Relaxed structures: Im-3m Na(100) on P213 RhSi(100)

5 cells of Na(100) on 4 of RhSi(100), with [012] along [010]; the film is strained by +0.0% and +0.0% in the plane and +0.4% along its normal. The learned potential PET-MAD placed the film on the substrate, for up to three pairs of terminations. DFT then relaxed up to 6 Å on each side of the interface, with the rest of the substrate held and the rest of the film rigid, and the same atoms of each slab alone.

The interface (Na30Rh40Si40), relaxed in r2SCAN+rVV10:
110
Lattice="9.3552 0 0 0 9.3552 0 0 0 35.84" pbc="T T F"
Si 4.167 1.924 6.804
Si 8.845 1.924 6.804
Rh 1.879 2.722 6.822
Rh 6.556 2.722 6.822
Si 4.167 6.602 6.804
Si 8.845 6.602 6.804
Rh 1.879 7.4 6.822
Rh 6.556 7.4 6.822
Si 1.928 0.41 7.469
Si 6.606 0.41 7.469
Si 1.928 5.088 7.469
Si 6.606 5.088 7.469
Rh 4.241 4.27 7.602
Rh 8.919 4.27 7.602
Rh 4.241 8.947 7.602
Rh 8.919 8.947 7.602
Si 2.773 2.77 9.019
Si 7.451 2.77 9.019
Si 2.773 7.448 9.019
Si 7.451 7.448 9.019
Rh 0.424 1.891 9.073
Rh 5.102 1.891 9.073
Rh 0.424 6.569 9.073
Rh 5.102 6.569 9.073
Rh 2.772 0.45 9.911
Rh 7.449 0.45 9.911
Si 0.431 4.249 9.877
Si 5.109 4.249 9.877
Rh 2.772 5.128 9.911
Rh 7.449 5.128 9.911
Si 0.431 8.927 9.877
Si 5.109 8.927 9.877
Rh 1.894 2.797 11.344
Rh 6.571 2.797 11.344
Rh 1.894 7.474 11.344
Rh 6.571 7.474 11.344
Si 4.239 1.909 11.359
Si 8.916 1.909 11.359
Si 4.239 6.587 11.359
Si 8.916 6.587 11.359
Si 1.898 0.429 12.205
Si 6.582 0.432 12.207
Rh 4.229 4.227 12.229
Rh 8.904 4.223 12.226
Si 1.903 5.108 12.206
Si 6.58 5.105 12.21
Rh 4.23 8.903 12.227
Rh 8.907 8.906 12.228
Rh 0.444 1.885 13.662
Rh 5.117 1.884 13.654
Si 2.767 2.776 13.697
Si 7.45 2.779 13.701
Rh 0.44 6.547 13.652
Rh 5.124 6.554 13.656
Si 2.773 7.448 13.692
Si 7.455 7.447 13.691
Rh 2.766 0.464 14.533
Rh 7.464 0.467 14.54
Rh 2.787 5.134 14.542
Rh 7.453 5.139 14.55
Si 5.11 8.93 14.537
Si 0.426 4.243 14.55
Si 5.099 4.26 14.576
Si 0.414 8.934 14.567
Rh 1.852 7.471 15.946
Rh 1.868 2.78 15.986
Rh 6.534 2.802 15.968
Rh 6.545 7.465 15.955
Si 8.935 1.933 16.146
Si 4.236 1.969 16.053
Si 4.265 6.604 16.124
Si 8.909 6.634 16.107
Si 1.83 0.413 16.826
Si 6.501 0.446 16.782
Rh 8.891 4.305 16.824
Si 1.817 5.115 16.772
Rh 4.204 8.969 16.785
Rh 4.182 4.307 16.89
Si 6.509 5.101 16.861
Rh 8.861 8.971 16.865
Na 2.705 7.206 18.727
Na 7.414 2.705 18.795
Na 6.147 7.764 18.823
Na 4.218 1.51 18.94
Na 1.576 3.344 19.044
Na 8.86 6.144 19.186
Na 0.416 0.246 19.578
Na 4.945 4.769 19.809
Na 6.832 0.529 21.428
Na 3.734 8.408 21.54
Na 8.418 3.408 22.378
Na 2.213 5.39 22.417
Na 3.967 2.269 22.457
Na 6.545 6.62 22.566
Na 0.55 8.847 22.892
Na 7.157 0.524 24.843
Na 1.544 2.395 24.843
Na 5.286 4.266 24.843
Na 9.028 6.137 24.843
Na 3.415 8.008 24.843
Na 4.342 1.449 26.928
Na 8.084 3.32 26.928
Na 2.471 5.191 26.928
Na 6.213 7.062 26.928
Na 0.6 8.933 26.928
Na 7.149 0.516 29.042
Na 1.536 2.387 29.042
Na 5.279 4.258 29.042
Na 9.021 6.129 29.042
Na 3.408 8 29.042

The strained slab of Im-3m Na(100) alone (Na30), relaxed in r2SCAN+rVV10:
30
Lattice="9.3552 0 0 0 9.3552 0 0 0 24" pbc="T T F"
Na 8.122 3.276 6.747
Na 4.361 1.407 6.757
Na 2.501 5.149 6.76
Na 6.242 7.022 6.756
Na 0.625 8.881 6.764
Na 7.172 0.473 8.918
Na 1.555 2.344 8.91
Na 5.303 4.217 8.911
Na 9.049 6.083 8.908
Na 3.437 7.959 8.916
Na 4.364 1.412 10.974
Na 8.108 3.279 10.975
Na 2.495 5.147 10.971
Na 6.242 7.019 10.974
Na 0.625 8.889 10.973
Na 7.173 0.472 13.054
Na 1.56 2.343 13.054
Na 5.302 4.214 13.054
Na 9.044 6.085 13.054
Na 3.431 7.956 13.054
Na 4.358 1.397 15.139
Na 8.1 3.268 15.139
Na 2.487 5.139 15.139
Na 6.229 7.01 15.139
Na 0.616 8.881 15.139
Na 7.165 0.464 17.253
Na 1.552 2.335 17.253
Na 5.294 4.206 17.253
Na 9.037 6.077 17.253
Na 3.423 7.948 17.253
